Relaxed structures: I4/mmm Nd2O2Te(103) on F-43m AlP(110)

4 cells of Nd2O2Te(103) on 7 of AlP(110), with [3-1-1] along [1-11]; the film is strained by +5.0% and −1.6% in the plane and −1.3% along its normal. The learned potential PET-MAD placed the film on the substrate, for up to three pairs of terminations. DFT then relaxed up to 6 Å on each side of the interface, with the rest of the substrate held and the rest of the film rigid, and the same atoms of each slab alone.

The interface (70 Al, 56 Nd, 56 O, 70 P and 28 Te atoms), relaxed in r2SCAN+rVV10:
280
Lattice="-7.7267 5.4636 0 -11.59 -10.9272 0 0 0 51.84" pbc="T T F"
P -11.595 -9.705 6.526
P -15.458 -4.241 6.526
P -11.595 -4.241 6.526
P -7.732 -4.241 6.526
P -11.595 1.223 6.526
P -7.732 1.223 6.526
P -3.868 1.223 6.526
Al -13.526 -8.601 7.134
Al -9.663 -8.601 7.134
Al -13.526 -3.137 7.134
Al -9.663 -3.137 7.134
Al -5.799 -3.137 7.134
Al -9.663 2.326 7.134
Al -5.799 2.326 7.134
Al -11.591 -10.924 8.549
Al -15.454 -5.461 8.549
Al -11.591 -5.461 8.549
Al -7.728 -5.461 8.549
Al -11.591 0.003 8.549
Al -7.728 0.003 8.549
Al -3.864 0.003 8.549
P -13.524 -6.829 8.643
P -9.66 -6.829 8.643
P -13.524 -1.365 8.643
P -9.66 -1.365 8.643
P -5.797 -1.365 8.643
P -1.934 -1.365 8.643
P -5.797 4.099 8.643
P -11.59 -9.585 10.542
P -15.453 -4.122 10.542
P -11.59 -4.122 10.542
P -7.727 -4.122 10.542
P -11.59 1.342 10.542
P -7.727 1.342 10.542
P -3.863 1.342 10.542
Al -13.52 -8.21 10.581
Al -9.657 -8.21 10.581
Al -13.52 -2.747 10.581
Al -9.657 -2.747 10.581
Al -5.794 -2.747 10.581
Al -9.657 2.717 10.581
Al -5.794 2.717 10.581
P -13.522 -6.83 12.488
P -9.658 -6.83 12.488
Al -15.453 -5.464 12.488
Al -11.59 -5.464 12.488
Al -7.727 -5.464 12.488
P -13.522 -1.366 12.488
P -9.658 -1.366 12.488
P -5.795 -1.366 12.488
P -1.932 -1.366 12.488
Al -11.59 0 12.488
Al -7.727 0 12.488
Al -3.863 0 12.488
Al 0 0 12.488
P -5.795 4.098 12.488
P -11.59 -9.561 14.42
Al -13.522 -8.195 14.42
Al -9.658 -8.195 14.42
P -15.453 -4.098 14.42
P -11.59 -4.098 14.42
P -7.727 -4.098 14.42
Al -13.522 -2.732 14.42
Al -9.658 -2.732 14.42
Al -5.795 -2.732 14.42
P -11.59 1.366 14.42
P -7.727 1.366 14.42
P -3.863 1.366 14.42
Al -9.658 2.732 14.42
Al -5.795 2.732 14.42
P -13.522 -6.83 16.352
P -9.658 -6.83 16.352
Al -15.453 -5.464 16.352
Al -11.59 -5.464 16.352
Al -7.727 -5.464 16.352
P -13.522 -1.366 16.352
P -9.658 -1.366 16.352
P -5.795 -1.366 16.352
P -1.932 -1.366 16.352
Al -11.59 0 16.352
Al -7.727 0 16.352
Al -3.863 0 16.352
Al 0 0 16.352
P -5.795 4.098 16.352
P -11.59 -9.561 18.283
Al -13.522 -8.195 18.283
Al -9.658 -8.195 18.283
P -15.453 -4.098 18.283
P -11.59 -4.098 18.283
P -7.727 -4.098 18.283
Al -13.522 -2.732 18.283
Al -9.658 -2.732 18.283
Al -5.795 -2.732 18.283
P -11.59 1.366 18.283
P -7.727 1.366 18.283
P -3.863 1.366 18.283
Al -9.658 2.732 18.283
Al -5.795 2.732 18.283
Al -7.733 -5.525 20.142
Al -11.575 -10.882 20.219
P -17.385 -6.818 20.224
P -13.541 -6.836 20.228
P -9.693 -6.834 20.229
P -9.667 -1.373 20.194
P -5.774 -1.345 20.192
P -1.898 -1.344 20.216
Al -11.595 -0.027 20.196
Al -7.735 -0.017 20.189
Al -15.438 -5.429 20.278
Al -11.625 -5.44 20.273
P -13.515 -1.418 20.258
Al -3.84 0.032 20.261
P -7.768 -4.032 21.965
Al -5.752 -2.785 22.064
Al -9.731 -2.729 22.127
P -11.531 1.377 22.093
Al -9.657 2.741 22.134
Al -5.801 2.668 22.112
P -11.632 -9.438 22.159
Al -9.601 -8.179 22.19
P -7.739 1.3 22.18
Al -13.593 -8.037 22.288
P -15.438 -4.076 22.264
P -11.593 -4.133 22.301
Al -13.493 -2.693 22.305
P -3.859 1.37 22.251
Al -7.708 -5.718 23.487
Al -7.819 5.106 23.533
Al -7.704 -0.572 23.61
Al -11.332 0.084 24.038
P -5.891 3.976 24.027
P -5.784 -1.713 24.114
P -2.051 -1.429 24.125
P -13.413 -1.104 24.1
Al -4.048 -0.154 24.076
P -9.528 -6.957 24.237
P -13.592 -6.696 24.178
Al -11.524 -5.637 24.203
Al -15.642 -5.508 24.189
P -9.693 -1.565 24.154
O -10.979 0.651 25.705
O -16.088 -5.017 25.868
O -7.714 2.894 26.515
O -13.45 -2.596 26.664
Te -4.826 0.292 26.75
Nd -10.172 -8.915 26.848
Nd -4.711 -3.267 26.8
Nd -7.281 -6.373 26.874
Te -11.008 -5.11 26.883
Nd -11.503 -1.637 26.872
Nd -8.841 1.094 26.934
Nd -5.672 3.663 26.94
Nd -1.474 -0.801 26.961
Te -13.476 -8.325 27.145
Te -7.963 -2.611 27.139
Nd -14.269 -4.529 27.238
O -18.634 -5.507 27.572
O -13.009 0.045 27.581
O -10.281 2.686 27.636
O -15.914 -2.847 27.742
O -10.558 -8.539 29.116
O -7.721 -5.819 29.1
O -4.891 -3.011 29.097
O -1.846 -0.432 29.204
Nd -9.267 -4.117 29.742
Te -10.007 -0.433 29.741
Nd -12.15 -6.908 29.755
Te -15.707 -6.04 29.802
Nd -6.428 -1.372 29.754
Nd -3.407 1.307 29.752
Te -6.984 2.125 29.789
Nd -11.416 -10.521 29.942
Nd -5.694 -5.032 29.902
Nd -8.553 -7.79 30.007
Te -12.816 -3.228 29.954
Nd -2.839 -2.369 29.975
O -10.114 -6.135 30.577
O -7.235 -3.4 30.617
O -4.334 -0.676 30.573
O -12.956 -8.911 30.65
O -12.59 -6.416 32.013
O -9.693 -3.685 32.013
O -6.795 -0.953 32.013
O -3.897 1.779 32.013
Nd -14.181 -4.768 32.66
Nd -11.284 -2.036 32.66
Nd -8.386 0.696 32.66
Nd -5.489 3.427 32.66
Te -9.934 -9.312 32.751
Nd -13.413 -8.397 32.846
Te -7.037 -6.58 32.751
Nd -10.515 -5.665 32.846
Te -4.139 -3.848 32.751
Nd -7.618 -2.933 32.846
Te -1.242 -1.117 32.751
Nd -4.72 -0.201 32.846
O -15.01 -6.751 33.492
O -12.113 -4.019 33.492
O -9.215 -1.288 33.492
O -6.318 1.444 33.492
O -14.561 -4.272 34.916
O -11.664 -1.54 34.916
O -8.766 1.192 34.916
O -5.869 3.923 34.916
Nd -19.05 -5.356 35.564
Nd -16.152 -2.624 35.564
Nd -13.255 0.108 35.564
Nd -10.357 2.84 35.564
Te -11.905 -7.168 35.655
Nd -15.384 -6.252 35.749
Te -9.008 -4.436 35.655
Nd -12.486 -3.521 35.749
Te -6.111 -1.704 35.655
Nd -9.589 -0.789 35.749
Te -3.213 1.028 35.655
Nd -6.691 1.943 35.749
O -16.982 -4.607 36.396
O -14.084 -1.875 36.396
O -11.187 0.857 36.396
O -8.289 3.589 36.396
O -11.703 -10.323 37.82
O -8.806 -7.591 37.82
O -5.908 -4.859 37.82
O -3.011 -2.127 37.82
Nd -13.294 -8.675 38.468
Nd -10.397 -5.943 38.468
Nd -7.499 -3.211 38.468
Nd -4.602 -0.479 38.468
Te -13.877 -5.023 38.559
Te -10.979 -2.291 38.559
Te -8.082 0.44 38.559
Te -5.184 3.172 38.559
Nd -17.355 -4.108 38.653
Nd -14.458 -1.376 38.653
Nd -11.56 1.356 38.653
Nd -8.663 4.088 38.653
O -11.226 -7.926 39.299
O -8.329 -5.194 39.299
O -5.431 -2.462 39.299
O -2.534 0.27 39.299
O -13.677 -8.214 40.773
O -10.779 -5.483 40.773
O -7.882 -2.751 40.773
O -4.984 -0.019 40.773
Nd -15.24 -6.527 41.36
Nd -12.343 -3.795 41.36
Nd -9.445 -1.063 41.36
Nd -6.548 1.669 41.36
Te -18.73 -5.64 41.558
Te -15.833 -2.908 41.558
Te -12.935 -0.176 41.558
Te -10.038 2.556 41.558
Nd -11.595 -7.523 41.669
Nd -8.698 -4.791 41.669
Nd -5.8 -2.06 41.669
Nd -2.903 0.672 41.669
O -13.199 -5.797 42.248
O -10.301 -3.065 42.248
O -7.404 -0.333 42.248
O -4.506 2.399 42.248
O -15.602 -6.139 43.721
O -12.704 -3.407 43.721
O -9.807 -0.676 43.721
O -6.909 2.056 43.721
Nd -17.161 -4.475 44.418
Nd -14.264 -1.743 44.418
Nd -11.366 0.988 44.418
Nd -8.469 3.72 44.418
Te -12.988 -8.948 44.492
Te -10.09 -6.216 44.492
Nd -13.521 -5.448 44.501
Te -7.193 -3.484 44.492
Nd -10.623 -2.716 44.501
Te -4.295 -0.752 44.492
Nd -7.726 0.016 44.501
Nd -4.828 2.748 44.501
O -15.109 -3.75 45.162
O -12.212 -1.018 45.162
O -9.314 1.714 45.162
O -6.417 4.446 45.162

The strained slab of I4/mmm Nd2O2Te(103) alone (56 Nd, 56 O and 28 Te atoms), relaxed in r2SCAN+rVV10:
140
Lattice="-7.7267 5.4636 0 -11.59 -10.9272 0 0 0 33.6" pbc="T T F"
O -16.41 -5.102 7.399
O -13.512 -2.369 7.399
O -10.614 0.361 7.399
O -7.717 3.095 7.398
Nd -10.24 -8.911 8.117
Te -13.642 -8.202 8.091
Nd -7.342 -6.178 8.117
Te -10.75 -5.464 8.095
Nd -4.445 -3.448 8.117
Te -7.845 -2.741 8.09
Nd -1.547 -0.715 8.117
Te -4.954 -0.002 8.094
Nd -14.38 -4.346 8.172
Nd -11.483 -1.616 8.172
Nd -8.585 1.118 8.172
Nd -5.688 3.849 8.172
O -18.796 -5.47 8.859
O -15.899 -2.737 8.859
O -13.001 -0.007 8.86
O -10.104 2.726 8.859
O -10.57 -8.554 10.329
O -7.672 -5.822 10.329
O -4.774 -3.091 10.329
O -1.877 -0.358 10.329
Nd -12.15 -6.86 10.865
Nd -9.252 -4.129 10.865
Nd -6.354 -1.397 10.865
Nd -3.457 1.335 10.865
Te -15.674 -5.958 10.954
Te -12.778 -3.224 10.956
Te -9.877 -0.495 10.953
Te -6.983 2.24 10.955
Nd -11.453 -10.521 11.166
Nd -8.555 -7.789 11.166
Nd -5.658 -5.058 11.166
Nd -2.76 -2.325 11.166
O -12.994 -8.867 11.752
O -10.097 -6.135 11.752
O -7.199 -3.404 11.752
O -4.302 -0.672 11.752
O -12.567 -6.407 13.159
O -9.669 -3.675 13.159
O -6.772 -0.944 13.159
O -3.874 1.788 13.159
Nd -14.158 -4.759 13.807
Nd -11.261 -2.027 13.807
Nd -8.363 0.705 13.807
Nd -5.466 3.437 13.807
Te -9.911 -9.303 13.898
Te -7.014 -6.571 13.898
Te -4.116 -3.839 13.898
Te -1.219 -1.107 13.898
Nd -13.39 -8.387 13.992
Nd -10.492 -5.656 13.992
Nd -7.595 -2.924 13.992
Nd -4.697 -0.192 13.992
O -14.987 -6.742 14.639
O -12.09 -4.01 14.639
O -9.192 -1.278 14.639
O -6.295 1.453 14.639
O -14.538 -4.263 16.063
O -11.641 -1.531 16.063
O -8.743 1.201 16.063
O -5.846 3.933 16.063
Nd -19.027 -5.346 16.711
Nd -16.129 -2.614 16.711
Nd -13.232 0.117 16.711
Nd -10.334 2.849 16.711
Te -11.883 -7.158 16.802
Te -8.985 -4.426 16.802
Te -6.088 -1.695 16.802
Te -3.19 1.037 16.802
Nd -15.361 -6.243 16.896
Nd -12.463 -3.511 16.896
Nd -9.566 -0.78 16.896
Nd -6.668 1.952 16.896
O -16.959 -4.597 17.542
O -14.061 -1.866 17.542
O -11.164 0.866 17.542
O -8.266 3.598 17.542
O -11.68 -10.314 18.966
O -8.783 -7.582 18.966
O -5.885 -4.85 18.966
O -2.988 -2.118 18.966
Nd -13.271 -8.665 19.614
Nd -10.374 -5.934 19.614
Nd -7.476 -3.202 19.614
Nd -4.579 -0.47 19.614
Te -13.854 -5.014 19.705
Te -10.956 -2.282 19.705
Te -8.059 0.45 19.705
Te -5.161 3.182 19.705
Nd -17.332 -4.099 19.799
Nd -14.435 -1.367 19.799
Nd -11.537 1.365 19.799
Nd -8.64 4.097 19.799
O -11.203 -7.917 20.446
O -8.306 -5.185 20.446
O -5.408 -2.453 20.446
O -2.511 0.279 20.446
O -13.654 -8.205 21.92
O -10.756 -5.473 21.92
O -7.859 -2.741 21.92
O -4.961 -0.01 21.92
Nd -15.217 -6.517 22.507
Nd -12.32 -3.786 22.507
Nd -9.422 -1.054 22.507
Nd -6.525 1.678 22.507
Te -18.707 -5.631 22.704
Te -15.81 -2.899 22.704
Te -12.912 -0.167 22.704
Te -10.015 2.565 22.704
Nd -11.572 -7.514 22.815
Nd -8.675 -4.782 22.815
Nd -5.777 -2.05 22.815
Nd -2.88 0.681 22.815
O -13.176 -5.787 23.395
O -10.278 -3.055 23.395
O -7.381 -0.324 23.395
O -4.483 2.408 23.395
O -15.579 -6.13 24.868
O -12.681 -3.398 24.868
O -9.784 -0.666 24.868
O -6.886 2.066 24.868
Te -12.965 -8.938 25.639
Te -10.067 -6.207 25.639
Nd -13.498 -5.438 25.648
Nd -17.138 -4.466 25.564
Te -7.17 -3.475 25.639
Nd -10.6 -2.707 25.648
Nd -14.241 -1.734 25.564
Te -4.272 -0.743 25.639
Nd -7.703 0.025 25.648
Nd -11.343 0.998 25.564
Nd -4.805 2.757 25.648
Nd -8.445 3.73 25.564
O -15.086 -3.74 26.309
O -12.189 -1.009 26.309
O -9.291 1.723 26.309
O -6.394 4.455 26.309
